Relaxed crystal structures

VO2 (P42/m), relaxed in r2SCAN+U:
{"group": "P4_2/m", "cell": {"a": 6.3, "c": 2.982}, "sites": [["V", "4j", 0.2315, 0.2664, 0], ["O", "4j", 0.9475, 0.248, 0], ["O", "4j", 0.5436, 0.2477, 0]]}
